Relaxed surfaces of RbZnF3 (P63/mmc)

Miller indices refer to the conventional cell with roughly a = 5.9 Å, c = 14.4 Å. A slab's termination, or an adsorbate's site, needn't be the most stable one. Unless it was free, the lattice is the bulk crystal's, which may come from another functional.

A (10-10) slab (36 F, 12 Rb and 12 Zn atoms), relaxed in r2SCAN:
60
Lattice="5.8885 0 0 0 14.4046 0 0 0 25.9284" pbc="T T F"
F 1.264 3.601 8.077
F 4.624 3.601 8.077
Rb 0 8.508 8.839
Rb 0 13.099 8.839
Zn 0 2.286 8.863
Zn 0 4.916 8.863
F 2.944 8.556 8.939
F 2.944 13.051 8.939
F 1.396 1.064 9.485
F 4.493 1.064 9.485
F 1.396 6.138 9.485
F 4.493 6.138 9.485
Rb 2.944 3.601 10.295
Zn 2.944 7.233 10.339
Zn 2.944 14.374 10.339
F 0 3.601 10.436
F 0 10.803 10.54
Rb 2.944 10.803 10.552
F 1.442 8.332 11.344
F 4.446 8.332 11.344
F 1.442 13.274 11.344
F 4.446 13.274 11.344
F 2.944 1.188 11.965
F 2.944 6.014 11.965
Rb 0 1.329 12.136
Rb 0 5.873 12.136
Zn 0 9.408 12.19
Zn 0 12.199 12.19
F 1.314 10.803 12.893
F 4.574 10.803 12.893
F 1.63 3.601 13.036
F 4.259 3.601 13.036
Zn 2.944 2.206 13.739
Zn 2.944 4.996 13.739
Rb 2.944 8.531 13.792
Rb 2.944 13.076 13.792
F 0 8.391 13.964
F 0 13.216 13.964
F 1.502 1.13 14.585
F 4.387 1.13 14.585
F 1.502 6.072 14.585
F 4.387 6.072 14.585
Rb 0 3.601 15.377
F 2.944 3.601 15.388
F 2.944 10.803 15.493
Zn 0 0.03 15.589
Zn 0 7.172 15.589
Rb 0 10.803 15.634
F 1.549 8.267 16.444
F 4.34 8.267 16.444
F 1.549 13.34 16.444
F 4.34 13.34 16.444
F 0 1.354 16.989
F 0 5.849 16.989
Rb 2.944 1.305 17.089
Rb 2.944 5.897 17.089
Zn 2.944 9.488 17.065
Zn 2.944 12.119 17.065
F 1.68 10.803 17.851
F 4.209 10.803 17.851

A (10-10) slab (36 F, 12 Rb and 12 Zn atoms), relaxed in r2SCAN with the first 24 atoms held:
60
Lattice="5.8885 0 0 0 14.4046 0 0 0 27.8204" pbc="T T F"
F 1.481 8.353 12.205
F 4.407 8.353 12.205
F 1.481 13.254 12.205
F 4.407 13.254 12.205
F 2.944 1.151 13.05
F 2.944 6.052 13.05
Rb 0 1.379 13.06
Rb 0 5.824 13.06
Zn 0 9.415 13.06
Zn 0 12.192 13.06
F 1.324 10.803 13.825
F 4.564 10.803 13.825
F 1.62 3.601 13.996
F 4.268 3.601 13.996
Zn 2.944 2.213 14.76
Zn 2.944 4.99 14.76
F 0 8.353 14.771
Rb 2.944 8.581 14.76
Rb 2.944 13.026 14.76
F 0 13.254 14.771
F 1.463 1.151 15.615
F 4.426 1.151 15.615
F 1.463 6.052 15.615
F 4.426 6.052 15.615
F 0 1.129 7.99
Rb 2.944 1.453 7.976
Rb 2.944 5.749 7.976
F 0 6.073 7.99
F 1.39 3.601 8.893
F 4.498 3.601 8.893
Zn 0 2.178 9.56
Zn 0 5.024 9.56
F 1.567 1.095 10.49
F 4.322 1.095 10.49
F 1.567 6.107 10.49
F 4.322 6.107 10.49
F 0 3.601 11.096
Rb 2.944 3.601 11.306
Zn 2.944 0.057 11.462
Zn 2.944 7.145 11.462
Rb 2.944 10.803 11.465
F 0 10.803 11.568
F 2.944 3.601 16.253
Rb 0 3.601 16.355
Zn 0 7.259 16.359
Zn 0 14.347 16.359
Rb 0 10.803 16.515
F 2.944 10.803 16.724
F 1.377 8.297 17.331
F 4.511 8.297 17.331
F 1.377 13.31 17.331
F 4.511 13.31 17.331
Zn 2.944 9.381 18.26
Zn 2.944 12.226 18.26
F 1.554 10.803 18.928
F 4.335 10.803 18.928
F 2.944 8.332 19.831
Rb 0 8.655 19.844
Rb 0 12.952 19.844
F 2.944 13.275 19.831

A (11-26) slab (108 F, 36 Rb and 36 Zn atoms), relaxed in r2SCAN with the first 72 atoms held:
180
Lattice="10.1992 0 0 0 22.794 0 0 0 27.0637" pbc="T T F"
Rb 8.499 1.398 11.533
Rb 6.799 12.795 11.533
F 1.689 5.279 11.633
F 3.41 16.676 11.633
F 3.41 1.542 11.71
Rb 5.1 9.109 11.671
F 10.028 9.109 11.671
F 1.689 12.939 11.71
Rb 0 20.506 11.671
F 5.27 20.506 11.671
Rb 6.799 5.423 11.809
Rb 8.499 16.82 11.809
Zn 3.4 5.95 12.456
F 7.735 8.083 12.508
Zn 1.7 17.347 12.456
F 7.564 19.48 12.508
F 0.845 0.394 12.646
F 5.944 0.409 12.634
Zn 5.1 2.27 12.602
F 4.255 4.131 12.569
F 9.355 4.145 12.557
F 4.255 11.791 12.646
F 9.355 11.806 12.634
Zn 0 13.667 12.602
F 0.845 15.528 12.569
F 5.944 15.542 12.557
F 2.635 7.853 12.695
Zn 8.499 9.987 12.747
F 2.464 19.25 12.695
Zn 6.799 21.384 12.747
Rb 1.7 10.513 13.394
Rb 3.4 21.91 13.394
F 6.789 2.997 13.493
Rb 0 6.827 13.532
F 4.929 6.827 13.532
F 8.51 14.394 13.493
F 0.171 18.224 13.532
Rb 5.1 18.224 13.532
F 6.789 10.658 13.57
F 8.51 22.055 13.57
Rb 1.7 3.141 13.67
Rb 3.4 14.538 13.67
Zn 8.499 3.668 14.316
Zn 6.799 15.065 14.316
F 9.355 1.849 14.43
F 4.255 1.863 14.418
F 2.635 5.801 14.369
F 5.944 13.246 14.43
F 0.845 13.26 14.418
F 2.464 17.198 14.369
F 4.255 9.524 14.495
F 9.355 9.509 14.506
Zn 5.1 11.385 14.462
F 0.845 20.921 14.495
F 5.944 20.906 14.506
Zn 0 22.782 14.462
F 7.735 5.572 14.556
Zn 3.4 7.705 14.608
F 7.564 16.969 14.556
Zn 1.7 19.102 14.608
Rb 6.799 8.232 15.254
Rb 8.499 19.629 15.254
F 1.689 0.715 15.354
Rb 5.1 4.545 15.392
F 10.028 4.545 15.392
F 1.689 8.376 15.431
F 3.41 12.112 15.354
Rb 0 15.942 15.392
F 5.27 15.942 15.392
F 3.41 19.773 15.431
Rb 6.799 0.859 15.531
Rb 8.499 12.256 15.531
F 0.64 0.001 7.053
F 4.393 9.552 7.724
Rb 10.029 2.575 7.836
F 1.393 17.638 7.924
F 3.725 6.507 8.034
Rb 7.075 10.361 8.104
Rb 8.264 21.496 8.064
F 5.111 2.396 8.221
F 8.375 12.895 8.347
F 7.698 1.392 8.625
Zn 1.243 21.958 8.557
Zn 3.581 10.809 8.721
F 9.351 16.215 8.845
F 6.168 4.954 8.949
F 9.319 8.871 8.905
F 2.585 12.409 8.881
F 0.767 20.177 8.884
F 6 20.244 8.899
Zn 6.707 3.034 9.048
F 0.78 4.85 8.979
Zn 5.277 6.671 8.966
F 4.331 16.281 9.004
Zn 10.161 18.109 8.968
Zn 8.455 14.575 9.128
Rb 1.936 15.225 9.405
Rb 3.555 18.779 9.444
Rb 3.354 3.989 9.505
Rb 1.568 7.503 9.621
F 6.646 7.814 9.597
F 8.584 18.988 9.628
Rb 5.337 0.045 9.73
F 2.662 22.442 9.773
F 0.156 0.125 9.912
F 8.456 3.705 9.863
Rb 0.045 11.347 9.873
F 5.022 11.525 9.851
F 6.861 15.102 9.998
Zn 8.511 8.257 10.543
F 2.714 10.342 10.455
Zn 6.771 19.594 10.55
F 0.931 2.685 10.671
Zn 10.112 4.598 10.683
F 4.321 6.456 10.743
F 9.463 13.995 10.747
Zn 5.136 15.935 10.683
F 0.812 17.83 10.743
F 9.266 6.432 10.76
F 7.707 10.189 10.846
F 6.01 17.808 10.804
F 7.634 21.541 10.845
F 5.967 2.636 10.871
Zn 3.41 12.344 10.921
F 4.215 14.087 10.907
Zn 1.685 0.957 10.963
Zn 3.414 1.301 16.1
Zn 1.69 12.707 16.143
F 7.665 3.51 16.218
F 0.885 10.964 16.156
F 7.592 14.862 16.218
F 9.331 22.415 16.193
F 4.288 7.221 16.32
F 9.289 7.244 16.26
F 5.836 11.056 16.317
F 0.779 18.595 16.321
F 6.033 18.62 16.303
Zn 10.163 9.117 16.38
Zn 5.187 20.453 16.381
F 4.168 22.366 16.393
Zn 8.528 5.457 16.514
Zn 6.788 16.794 16.521
F 2.386 14.709 16.609
F 8.438 9.95 17.065
F 4.943 2.133 17.152
F 0.077 13.526 17.213
Rb 5.055 13.705 17.19
F 6.843 21.347 17.201
Rb 9.962 2.213 17.334
F 2.438 2.609 17.29
F 6.715 6.064 17.436
Rb 3.532 17.549 17.442
F 8.653 17.237 17.467
Rb 1.544 6.273 17.62
Rb 1.745 21.062 17.558
Rb 3.164 9.826 17.659
Zn 6.844 10.476 17.936
Zn 8.592 22.017 18.016
Zn 5.138 6.942 18.095
F 0.769 8.77 18.059
Zn 10.022 18.381 18.098
F 9.13 20.097 18.115
F 4.319 20.201 18.084
F 9.299 4.808 18.164
F 4.333 4.874 18.18
F 5.948 8.836 18.219
F 2.515 12.642 18.183
F 5.98 16.18 18.158
Zn 1.519 14.243 18.343
F 7.601 0.866 18.438
Zn 3.857 3.093 18.506
F 6.924 12.156 18.716
F 10.188 22.656 18.843
Rb 7.035 3.556 18.999
Rb 8.223 14.691 18.96
F 1.374 18.544 19.03
F 3.706 7.413 19.14
Rb 5.269 22.476 19.228
F 0.706 15.5 19.34
F 4.46 2.256 20.011

A (11-22) slab (72 F, 24 Rb and 24 Zn atoms), relaxed in r2SCAN with the first 56 atoms held:
120
Lattice="10.1992 0 0 0 15.5617 0 0 0 29.2529" pbc="T T F"
F 4.255 6.064 12.328
F 9.355 6.057 12.345
F 0.845 13.845 12.328
F 5.944 13.838 12.345
Zn 6.799 2.391 12.427
Zn 8.499 10.171 12.427
Rb 3.4 3.162 12.742
Rb 1.7 10.943 12.742
F 8.51 3.373 12.828
F 6.789 11.154 12.828
F 7.564 0.604 13.127
F 7.735 8.385 13.127
Zn 0 4.439 13.264
Zn 5.1 12.219 13.264
F 2.464 0.492 13.401
F 2.635 8.273 13.401
F 1.689 5.504 13.699
F 3.41 13.285 13.699
Rb 6.799 5.715 13.785
Rb 8.499 13.496 13.785
Zn 3.4 6.487 14.101
Zn 1.7 14.267 14.101
F 0.845 2.82 14.182
F 5.944 2.813 14.2
F 4.255 10.601 14.182
F 9.355 10.594 14.2
Rb 0 7.772 14.626
F 4.929 7.772 14.626
F 0.171 15.553 14.626
Rb 5.1 15.553 14.626
F 4.255 4.943 15.07
F 9.355 4.95 15.053
F 0.845 12.724 15.07
F 5.944 12.731 15.053
Zn 1.7 1.276 15.152
Zn 3.4 9.057 15.152
Rb 8.499 2.048 15.467
Rb 6.799 9.829 15.467
F 3.41 2.259 15.554
F 1.689 10.04 15.554
F 2.635 7.271 15.852
F 2.464 15.052 15.852
Zn 5.1 3.324 15.989
Zn 0 11.105 15.989
F 7.735 7.159 16.126
F 7.564 14.94 16.126
F 6.789 4.39 16.425
F 8.51 12.17 16.425
Rb 1.7 4.601 16.511
Rb 3.4 12.382 16.511
Zn 8.499 5.372 16.826
Zn 6.799 13.153 16.826
F 0.845 1.699 16.925
F 5.944 1.706 16.908
F 4.255 9.48 16.925
F 9.355 9.487 16.908
F 2.624 2.474 7.923
F 3.153 15.258 8.338
Zn 1.749 0.811 8.704
Rb 5.083 1.664 8.869
F 1.026 4.943 8.912
F 0.273 1.928 9.103
Zn 1.887 3.427 9.501
F 0.81 14.562 9.571
F 9.164 6.985 9.728
F 5.921 14.784 9.724
Rb 8.778 4.278 9.845
F 3.735 4.567 9.887
Rb 6.612 12.149 10.07
F 2.551 1.771 10.443
F 7.531 1.651 10.659
Zn 5.146 5.435 10.724
Zn 10.049 13.458 10.698
F 6.493 6.734 10.784
F 7.598 9.5 10.755
Rb 1.445 6.718 10.85
F 8.403 14.334 11.032
Rb 3.466 14.538 11.008
Zn 8.431 7.685 11.274
F 9.443 11.753 11.283
Zn 6.753 15.438 11.322
F 6.127 3.946 11.4
F 0.907 3.878 11.506
F 4.278 11.622 11.556
Rb 10.175 1.187 11.821
F 5.239 1.158 11.902
F 10.016 8.954 11.91
Rb 5.138 8.948 11.986
F 5.283 14.37 17.343
Rb 10.161 14.376 17.267
Rb 5.124 6.576 17.432
F 10.06 6.605 17.351
F 4.193 3.885 17.747
F 0.822 11.703 17.697
F 9.171 3.817 17.853
Zn 8.546 7.887 17.93
Zn 6.868 0.077 17.979
F 5.856 11.571 17.97
Rb 1.633 8.787 18.245
F 6.896 8.99 18.221
Rb 3.655 1.045 18.402
F 8.806 1.029 18.469
Zn 10.153 2.328 18.529
F 7.701 13.825 18.498
F 7.768 6.112 18.594
Zn 5.25 9.867 18.555
F 2.549 5.992 18.81
Rb 8.687 11.176 19.183
F 1.365 3.196 19.366
Rb 6.521 3.485 19.408
F 6.135 0.778 19.524
F 9.378 8.541 19.529
F 4.289 8.762 19.682
Zn 3.212 4.336 19.752
F 4.826 5.835 20.15
F 4.074 2.82 20.341
Rb 0.016 6.099 20.384
Zn 3.351 6.952 20.549
F 1.946 8.066 20.915
F 2.475 5.289 21.33

A (10-12) slab (54 F, 18 Rb and 18 Zn atoms), relaxed in r2SCAN with the first 40 atoms held:
90
Lattice="5.8885 0 0 0 17.6498 0 0 0 29.8393" pbc="T T F"
Zn 2.944 16.811 12.254
Rb 0 8.666 12.736
F 2.944 14.794 12.699
Rb 2.944 5.87 12.839
F 0 11.719 12.801
Rb 0 14.695 12.839
F 2.944 8.846 12.876
Rb 2.944 11.899 12.942
F 0 5.771 12.978
Zn 0 3.755 13.424
F 1.463 17.183 13.565
F 4.426 17.183 13.565
F 0 1.9 14.206
Rb 2.944 2.092 14.329
F 1.324 4.446 14.85
F 4.564 4.446 14.85
Zn 0 11.597 14.811
F 1.481 7.382 14.944
F 4.407 7.382 14.944
Zn 2.944 8.809 14.92
F 1.481 10.236 14.895
F 4.407 10.236 14.895
Zn 0 17.634 14.92
Zn 0 6.021 15.028
F 1.324 13.172 14.989
F 4.564 13.172 14.989
Rb 2.944 15.527 15.51
F 0 15.719 15.633
F 1.463 0.435 16.274
F 4.426 0.435 16.274
Zn 0 13.864 16.416
Rb 2.944 5.719 16.898
F 0 11.847 16.861
Rb 0 2.923 17.001
F 0 5.899 17.038
F 2.944 8.772 16.963
Rb 2.944 11.748 17.001
F 2.944 2.825 17.14
Rb 0 8.952 17.104
Zn 2.944 0.808 17.586
F 1.412 6.427 8.031
F 4.477 6.427 8.031
Rb 0 8.719 8.548
Rb 2.944 11.705 8.724
F 2.944 14.508 8.705
F 2.944 8.95 8.794
F 0 11.799 8.784
Rb 0 14.66 8.825
Zn 2.944 6.895 8.951
F 2.944 4.301 9.813
Rb 0 5.217 9.886
Zn 2.944 14.574 10.623
F 1.655 7.379 10.656
F 4.234 7.379 10.656
Zn 0 11.719 10.747
F 1.48 10.329 10.836
F 4.409 10.329 10.836
F 1.445 13.223 10.808
F 4.443 13.223 10.808
Zn 2.944 8.943 10.853
F 1.593 16.183 10.872
F 4.295 16.183 10.872
Zn 2.944 2.914 10.976
F 2.944 1.059 11.347
Rb 0 0.705 11.36
F 1.394 3.27 12.089
F 4.495 3.27 12.089
F 1.387 14.398 17.74
F 4.502 14.398 17.74
F 2.944 16.597 18.528
Rb 0 17.021 18.646
Zn 2.944 14.722 18.847
F 1.656 1.539 18.983
F 4.233 1.539 18.983
Zn 0 5.827 19.008
Zn 2.944 3.125 19.119
F 1.41 7.202 19.065
F 4.479 7.202 19.065
Zn 2.944 8.563 19.058
F 1.444 4.4 19.169
F 4.445 4.4 19.169
F 1.651 10.155 19.159
F 4.238 10.155 19.159
Rb 0 12.374 19.883
F 2.944 13.279 19.938
Zn 2.944 10.695 20.855
F 2.944 8.674 21.05
Rb 0 8.954 21.384
F 1.417 11.229 21.754
F 4.472 11.229 21.754

A (11-22) slab (72 F, 24 Rb and 24 Zn atoms), relaxed in r2SCAN with the first 44 atoms held:
120
Lattice="10.1992 0 0 0 15.5617 0 0 0 26.8013" pbc="T T F"
Rb 8.499 4.276 11.516
Rb 6.799 12.057 11.516
F 3.41 4.487 11.603
F 1.689 12.268 11.603
F 2.464 1.718 11.901
F 2.635 9.499 11.901
Zn 5.1 5.553 12.038
Zn 0 13.333 12.038
F 7.564 1.606 12.175
F 7.735 9.387 12.175
F 6.789 6.618 12.473
F 8.51 14.399 12.473
Rb 1.7 6.829 12.56
Rb 3.4 14.61 12.56
Zn 8.499 7.601 12.875
Zn 6.799 15.382 12.875
F 0.845 3.927 12.974
F 5.944 3.934 12.957
F 4.255 11.708 12.974
F 9.355 11.715 12.957
Rb 0 1.105 13.401
F 5.27 1.105 13.401
Rb 5.1 8.886 13.401
F 10.028 8.886 13.401
F 4.255 6.064 13.828
F 9.355 6.057 13.845
F 0.845 13.845 13.828
F 5.944 13.838 13.845
Zn 6.799 2.391 13.926
Zn 8.499 10.171 13.926
Rb 3.4 3.162 14.242
Rb 1.7 10.943 14.242
F 8.51 3.373 14.328
F 6.789 11.154 14.328
F 7.564 0.604 14.626
F 7.735 8.385 14.626
Zn 0 4.439 14.763
Zn 5.1 12.219 14.763
F 2.464 0.492 14.9
F 2.635 8.273 14.9
F 1.689 5.504 15.199
F 3.41 13.285 15.199
Rb 6.799 5.715 15.285
Rb 8.499 13.496 15.285
F 6.003 5.53 7.367
F 8.092 10.78 7.366
Rb 6.876 8.224 7.889
Rb 0.095 3.097 8.002
F 4.281 8.162 8.446
F 5.787 0.316 8.507
F 0.699 0.414 8.5
Zn 8.098 12.125 8.512
Zn 7.023 4.644 8.602
F 9.486 8.184 8.554
F 8.797 5.466 8.655
Rb 3.565 5.61 8.822
Rb 1.735 13.236 8.848
F 7.653 2.912 8.916
F 6.761 13.328 8.896
F 2.476 2.741 9.43
Zn 0.004 6.712 9.461
F 2.554 10.569 9.488
Zn 5.074 14.473 9.459
Rb 8.356 0.324 9.738
F 1.762 7.608 9.81
F 3.297 15.384 9.808
F 9.311 12.537 9.897
F 0.903 5.002 10.039
Zn 1.673 0.938 10.096
Zn 3.486 8.749 10.059
F 5.951 4.877 10.24
F 4.235 12.876 10.153
Rb 5.071 2.173 10.596
F 0.165 2.251 10.666
Rb 0.102 9.828 10.657
F 4.954 10.081 10.688
F 0.73 14.871 11.067
Zn 1.721 3.515 11.203
F 9.408 7.026 11.226
F 4.234 7.141 11.171
Zn 3.412 11.255 11.167
F 5.968 14.873 11.186
F 0.866 2.85 15.63
F 5.891 2.965 15.575
Zn 3.379 6.477 15.599
F 9.331 10.68 15.615
Zn 1.687 14.297 15.635
F 4.37 10.682 15.734
Rb 4.998 0.163 16.144
F 4.935 7.74 16.135
F 0.146 15.472 16.113
Rb 0.028 7.818 16.206
F 9.348 5.115 16.561
F 0.864 12.677 16.649
Zn 1.613 1.242 16.742
Zn 3.426 9.054 16.705
F 4.197 4.989 16.762
F 5.987 13.016 16.904
F 3.337 2.384 16.992
F 1.803 10.169 16.994
Rb 6.943 9.667 17.064
Zn 5.095 3.279 17.34
Zn 0.026 11.08 17.343
F 2.545 14.984 17.313
F 2.623 7.25 17.371
F 7.646 7.08 17.885
F 8.538 12.225 17.906
Rb 1.534 4.382 17.979
Rb 3.364 12.317 17.953
F 6.502 4.526 18.147
F 5.813 1.807 18.247
Zn 8.276 5.347 18.199
F 4.401 9.577 18.301
F 9.512 9.675 18.295
Zn 7.201 13.428 18.289
F 0.819 1.829 18.355
Rb 5.005 6.894 18.799
Rb 8.422 1.767 18.913
F 9.296 4.461 19.434
F 7.207 14.773 19.436

A (10-12) slab (54 F, 18 Rb and 18 Zn atoms), relaxed in r2SCAN with the first 40 atoms held:
90
Lattice="5.8885 0 0 0 17.6498 0 0 0 29.8393" pbc="T T F"
Zn 2.944 16.811 12.254
Rb 0 8.666 12.736
F 2.944 14.794 12.699
Rb 2.944 5.87 12.839
F 0 11.719 12.801
Rb 0 14.695 12.839
F 2.944 8.846 12.876
Rb 2.944 11.899 12.942
F 0 5.771 12.978
Zn 0 3.755 13.424
F 1.463 17.183 13.565
F 4.426 17.183 13.565
F 0 1.9 14.206
Rb 2.944 2.092 14.329
F 1.324 4.446 14.85
F 4.564 4.446 14.85
Zn 0 11.597 14.811
F 1.481 7.382 14.944
F 4.407 7.382 14.944
Zn 2.944 8.809 14.92
F 1.481 10.236 14.895
F 4.407 10.236 14.895
Zn 0 17.634 14.92
Zn 0 6.021 15.028
F 1.324 13.172 14.989
F 4.564 13.172 14.989
Rb 2.944 15.527 15.51
F 0 15.719 15.633
F 1.463 0.435 16.274
F 4.426 0.435 16.274
Zn 0 13.864 16.416
Rb 2.944 5.719 16.898
F 0 11.847 16.861
Rb 0 2.923 17.001
F 0 5.899 17.038
F 2.944 8.772 16.963
Rb 2.944 11.748 17.001
F 2.944 2.825 17.14
Rb 0 8.952 17.104
Zn 2.944 0.808 17.586
F 1.416 6.363 8.078
F 4.472 6.363 8.078
Rb 0 8.636 8.476
F 2.944 14.733 8.711
F 2.944 8.909 8.785
Rb 0 14.913 8.822
Zn 2.944 6.89 8.983
F 2.944 4.35 9.882
Rb 0 5.236 9.965
Zn 2.944 14.528 10.581
F 1.651 7.435 10.68
F 4.238 7.435 10.68
F 1.365 13.219 10.707
F 4.524 13.219 10.707
Zn 2.944 9.028 10.781
F 1.411 10.378 10.766
F 4.477 10.378 10.766
Zn 0 11.744 10.857
F 1.58 16.173 10.904
F 4.309 16.173 10.904
Zn 2.944 2.916 10.981
F 2.944 1.058 11.331
Rb 0 0.718 11.372
F 1.392 3.255 12.098
F 4.497 3.255 12.098
F 1.392 14.364 17.741
F 4.497 14.364 17.741
F 2.944 16.56 18.508
Rb 0 16.901 18.467
F 1.58 1.445 18.935
F 4.309 1.445 18.935
Zn 2.944 14.703 18.858
Zn 0 5.874 18.982
F 1.365 4.4 19.132
F 4.524 4.4 19.132
F 1.411 7.24 19.073
F 4.477 7.24 19.073
Zn 2.944 8.591 19.058
F 1.651 10.183 19.159
F 4.238 10.183 19.159
Zn 2.944 3.09 19.258
Rb 0 12.382 19.875
F 2.944 13.268 19.957
Zn 2.944 10.728 20.856
Rb 0 2.705 21.017
F 2.944 2.885 21.128
F 2.944 8.709 21.054
Rb 0 8.982 21.363
F 1.416 11.256 21.761
F 4.472 11.256 21.761

A (0001) slab (36 F, 12 Rb and 12 Zn atoms), relaxed in r2SCAN with the first 22 atoms held:
60
Lattice="5.8885 0 0 0 10.1992 0 0 0 30.3046" pbc="T T F"
Zn 2.944 1.7 12.94
Zn 0 6.799 12.94
Rb 0 3.4 13.774
Rb 2.944 8.499 13.774
F 1.463 0.845 14.002
F 4.426 0.845 14.002
F 2.944 3.41 14.002
F 1.481 5.944 14.002
F 4.407 5.944 14.002
F 0 8.51 14.002
Zn 0 0 15.152
Zn 2.944 5.1 15.152
F 0 1.689 16.303
F 1.481 4.255 16.303
F 4.407 4.255 16.303
F 2.944 6.789 16.303
F 1.463 9.355 16.303
F 4.426 9.355 16.303
Rb 2.944 1.7 16.531
Rb 0 6.799 16.531
Zn 0 3.4 17.365
Zn 2.944 8.499 17.365
Zn 0 0.089 8.539
F 1.598 0.906 8.748
F 4.291 0.906 8.748
F 0 8.503 8.893
Rb 0 3.718 9.138
F 2.944 3.336 9.154
F 1.444 6.046 9.193
F 4.445 6.046 9.193
Rb 2.944 8.23 9.299
Zn 2.944 1.776 10.148
Zn 0 6.765 10.181
F 2.944 0.177 11.361
Rb 2.944 5.091 11.361
F 1.578 2.386 11.579
F 4.311 2.386 11.579
F 0 5.257 11.638
F 1.301 7.651 11.566
F 4.587 7.651 11.566
Rb 0 10.184 11.735
Rb 2.944 5.115 18.569
F 1.366 2.714 18.726
F 4.522 2.714 18.726
F 1.643 7.648 18.738
F 4.245 7.648 18.738
F 2.944 10.042 18.667
Rb 0 0.009 18.943
F 0 4.922 18.944
Zn 2.944 8.534 20.123
Zn 0 3.324 20.157
Rb 0 7.069 21.006
F 1.501 9.253 21.111
F 4.388 9.253 21.111
Rb 2.944 1.382 21.167
F 0 1.764 21.151
F 2.944 6.796 21.411
F 1.347 4.193 21.557
F 4.542 4.193 21.557
Zn 2.944 5.011 21.765

A (10-10) slab (54 F, 18 Rb and 18 Zn atoms), relaxed in r2SCAN with the first 46 atoms held:
90
Lattice="5.8885 0 0 0 14.4046 0 0 0 31.0281" pbc="T T F"
F 2.944 1.151 12.104
Rb 0 1.379 12.114
Rb 0 5.824 12.114
F 2.944 6.052 12.104
Zn 0 9.415 12.114
Zn 0 12.192 12.114
F 1.324 10.803 12.879
F 4.564 10.803 12.879
F 1.62 3.601 13.05
F 4.268 3.601 13.05
Zn 2.944 2.213 13.814
Zn 2.944 4.99 13.814
F 0 8.353 13.825
Rb 2.944 8.581 13.814
Rb 2.944 13.026 13.814
F 0 13.254 13.825
F 1.463 1.151 14.669
F 4.426 1.151 14.669
F 1.463 6.052 14.669
F 4.426 6.052 14.669
F 2.944 3.601 15.343
Zn 0 0 15.514
Rb 0 3.601 15.514
Zn 0 7.202 15.514
Rb 0 10.803 15.514
F 2.944 10.803 15.685
F 1.463 8.353 16.359
F 4.426 8.353 16.359
F 1.463 13.254 16.359
F 4.426 13.254 16.359
F 0 1.151 17.203
Rb 2.944 1.379 17.214
Rb 2.944 5.824 17.214
F 0 6.052 17.203
Zn 2.944 9.415 17.214
Zn 2.944 12.192 17.214
F 1.62 10.803 17.978
F 4.268 10.803 17.978
F 1.324 3.601 18.149
F 4.564 3.601 18.149
Zn 0 2.213 18.914
Zn 0 4.99 18.914
F 2.944 8.353 18.924
Rb 0 8.581 18.914
Rb 0 13.026 18.914
F 2.944 13.254 18.924
F 1.267 3.601 8.086
F 4.622 3.601 8.086
Rb 0 8.469 8.806
Rb 0 13.137 8.806
Zn 0 2.29 8.871
Zn 0 4.912 8.871
F 2.944 8.514 8.911
F 2.944 13.093 8.911
F 1.405 1.092 9.525
F 4.484 1.092 9.525
F 1.405 6.111 9.525
F 4.484 6.111 9.525
F 0 3.601 10.438
Rb 2.944 3.601 10.357
Zn 2.944 7.226 10.365
Zn 2.944 14.381 10.365
F 0 10.803 10.496
Rb 2.944 10.803 10.5
F 1.454 8.344 11.293
F 4.435 8.344 11.293
F 1.454 13.263 11.293
F 4.435 13.263 11.293
F 1.454 1.142 19.736
F 4.435 1.142 19.736
F 1.454 6.06 19.736
F 4.435 6.06 19.736
F 0 3.601 20.532
Rb 2.944 3.601 20.528
F 0 10.803 20.59
Zn 2.944 0.023 20.663
Zn 2.944 7.179 20.663
Rb 2.944 10.803 20.671
F 1.405 8.294 21.503
F 4.484 8.294 21.503
F 1.405 13.313 21.503
F 4.484 13.313 21.503
F 2.944 1.312 22.117
F 2.944 5.89 22.117
Rb 0 1.267 22.222
Rb 0 5.935 22.222
Zn 0 9.493 22.157
Zn 0 12.114 22.157
F 1.267 10.803 22.942
F 4.622 10.803 22.942
